Relaxed structures: V(110) on Ca-ended CaZrO3(010) (orthorhombic perovskite structure)

The metal film is strained to fit the substrate, and the learned potential PET-MAD placed it. DFT then relaxed the substrate's upper half and the film's two nearest planes, with the rest of the film rigid.

The substrate's slab alone (24 Ca, 72 O and 24 Zr atoms), relaxed in r2SCAN+rVV10:
120
Lattice="5.5648 5.7553 0 -11.1295 5.7553 0 0 0 34.1363" pbc="T T F"
O -4.491 3.999 5.5
O 1.073 3.999 5.5
O -9.42 6.877 5.5
O -3.855 6.876 5.5
O 1.709 6.876 5.5
O -4.492 9.754 5.5
Zr -2.911 2.889 5.963
Zr 2.654 2.889 5.963
Zr -11.001 5.767 5.963
Zr -5.436 5.768 5.963
Zr 0.129 5.767 5.963
Zr -2.911 8.645 5.963
O -1.201 1.574 6.319
O -7.146 4.452 6.319
O -1.581 4.452 6.319
O 3.983 4.452 6.319
O -6.766 7.33 6.319
O -1.201 7.33 6.319
Ca -5.721 3.131 7.749
Ca -0.157 3.131 7.749
Ca -8.19 6.009 7.749
Ca -2.625 6.009 7.749
Ca 2.939 6.009 7.749
Ca -5.721 8.887 7.749
O -3.417 2.656 7.872
O 2.148 2.656 7.872
O -10.495 5.534 7.872
O -4.93 5.534 7.872
O 0.634 5.534 7.872
O -3.417 8.412 7.872
O -1.117 1.706 9.384
O -7.23 4.584 9.385
O -1.665 4.584 9.385
O 3.899 4.584 9.385
O -6.682 7.461 9.384
O -1.117 7.461 9.384
Zr -2.78 2.863 9.888
Zr -5.567 5.741 9.888
Zr -0.002 5.741 9.888
Zr -8.345 8.618 9.888
Zr -2.78 8.618 9.888
Zr -5.567 11.496 9.888
O -4.437 4.059 10.365
O 1.128 4.059 10.365
O -9.476 6.937 10.366
O -3.911 6.937 10.366
O 1.654 6.937 10.366
O -4.437 9.814 10.365
Ca 0.076 2.578 11.867
O -2.178 3.12 11.867
Ca -8.423 5.455 11.867
Ca -2.859 5.455 11.867
Ca 2.706 5.455 11.867
O -6.17 5.998 11.867
O -0.605 5.998 11.867
O 4.96 5.998 11.867
Ca -5.488 8.333 11.867
Ca 0.076 8.333 11.867
O -7.742 8.875 11.867
O -2.177 8.875 11.867
O -4.469 4.026 13.403
O 1.096 4.026 13.403
O -9.443 6.904 13.403
O -3.878 6.904 13.403
O 1.687 6.904 13.403
O -4.469 9.781 13.403
Zr 0.003 0.002 13.874
Zr -2.786 2.88 13.874
Zr 2.779 2.88 13.874
Zr -5.561 5.757 13.874
Zr 0.003 5.757 13.874
Zr -2.786 8.635 13.874
O -1.097 1.727 14.332
O -7.251 4.605 14.332
O -1.686 4.605 14.332
O 3.879 4.605 14.332
O -6.661 7.482 14.332
O -1.097 7.482 14.332
O -3.382 2.634 15.861
O 2.183 2.634 15.861
Ca -5.633 3.182 15.856
Ca -0.068 3.182 15.856
O -10.53 5.512 15.861
O -4.966 5.512 15.861
O 0.599 5.512 15.861
Ca -8.279 6.059 15.856
Ca -2.714 6.059 15.856
Ca 2.85 6.059 15.856
O -3.382 8.389 15.861
Ca -5.633 8.937 15.856
O -1.04 1.801 17.47
O -7.308 4.679 17.47
O -1.744 4.679 17.47
O 3.821 4.679 17.47
O -6.604 7.557 17.47
O -1.039 7.557 17.47
Zr -2.801 2.861 17.902
Zr 2.763 2.861 17.902
Zr -5.546 5.738 17.902
Zr 0.019 5.738 17.902
Zr -2.802 8.616 17.902
Zr -5.546 11.494 17.902
O -4.525 3.982 18.322
O 1.04 3.982 18.322
O -9.388 6.86 18.322
O -3.823 6.86 18.322
O 1.742 6.86 18.322
O -4.525 9.738 18.322
Ca -0.135 2.521 19.669
Ca -8.213 5.399 19.669
Ca -2.648 5.398 19.669
Ca 2.917 5.399 19.669
Ca -5.7 8.276 19.669
Ca -0.135 8.276 19.669
O -0.542 0.296 19.832
O -2.242 3.173 19.832
O -6.106 6.051 19.832
O -0.542 6.051 19.832
O -7.806 8.928 19.832
O -2.242 8.928 19.832

The strained film alone (60 V atoms), relaxed in r2SCAN+rVV10:
60
Lattice="5.5648 5.7553 0 -11.1295 5.7553 0 0 0 34.1363" pbc="T T F"
V -2.726 2.171 22.17
V -0.129 2.554 22.17
V 2.468 2.938 22.17
V -6.435 4.089 22.17
V -3.838 4.473 22.17
V -1.242 4.857 22.17
V 1.355 5.24 22.17
V 3.952 5.624 22.17
V -10.145 6.008 22.17
V -7.548 6.391 22.17
V -4.951 6.775 22.17
V -2.355 7.159 22.17
V 0.242 7.543 22.17
V -6.064 9.077 22.17
V -3.468 9.461 22.17
V -0.87 1.212 24.122
V -4.58 3.131 24.122
V -1.983 3.514 24.122
V 0.614 3.898 24.122
V 3.211 4.282 24.122
V -8.29 5.049 24.122
V -5.693 5.433 24.122
V -3.096 5.816 24.122
V -0.499 6.2 24.122
V 2.098 6.584 24.122
V -9.403 7.351 24.122
V -6.806 7.735 24.122
V -4.209 8.119 24.122
V -1.612 8.502 24.122
V -5.322 10.421 24.122
V -2.723 2.172 26.177
V -0.126 2.555 26.177
V 2.47 2.939 26.177
V -6.433 4.09 26.177
V -3.836 4.474 26.177
V -1.239 4.858 26.177
V 1.357 5.241 26.177
V 3.954 5.625 26.177
V -10.143 6.009 26.177
V -7.546 6.392 26.177
V -4.949 6.776 26.177
V -2.352 7.16 26.177
V 0.244 7.543 26.177
V -6.062 9.078 26.177
V -3.465 9.462 26.177
V -0.868 1.213 28.281
V -4.578 3.131 28.281
V -1.981 3.515 28.281
V 0.615 3.898 28.281
V 3.212 4.282 28.281
V -8.288 5.049 28.281
V -5.691 5.433 28.281
V -3.094 5.817 28.281
V -0.498 6.201 28.281
V 2.099 6.584 28.281
V -9.401 7.352 28.281
V -6.804 7.735 28.281
V -4.207 8.119 28.281
V -1.61 8.503 28.281
V -5.32 10.421 28.281
